Relaxed crystal structures

Mn2PtAu (P4/mmm), relaxed in PBE:
{"group": "P4/mmm", "cell": {"a": 4.69, "c": 2.832}, "sites": [["Mn", "2e", 0, 0.5, 0.5], ["Pt", "1a", 0, 0, 0], ["Au", "1c", 0.5, 0.5, 0]]}

Mn2IrPt (P4/mmm), relaxed in PBE:
{"group": "P4/mmm", "cell": {"a": 3.899, "c": 3.677}, "sites": [["Mn", "2e", 0, 0.5, 0.5], ["Pt", "1a", 0, 0, 0], ["Ir", "1c", 0.5, 0.5, 0]]}

MnPt2 (Immm), relaxed in PBE:
{"group": "Immm", "cell": {"a": 2.772, "b": 8.565, "c": 3.782}, "sites": [["Mn", "2a", 0, 0, 0], ["Pt", "4g", 0, 0.3402, 0]]}

Mn2RuPt (P4/mmm), relaxed in PBE:
{"group": "P4/mmm", "cell": {"a": 3.869, "c": 3.63}, "sites": [["Mn", "2e", 0, 0.5, 0.5], ["Pt", "1a", 0, 0, 0], ["Ru", "1c", 0.5, 0.5, 0]]}
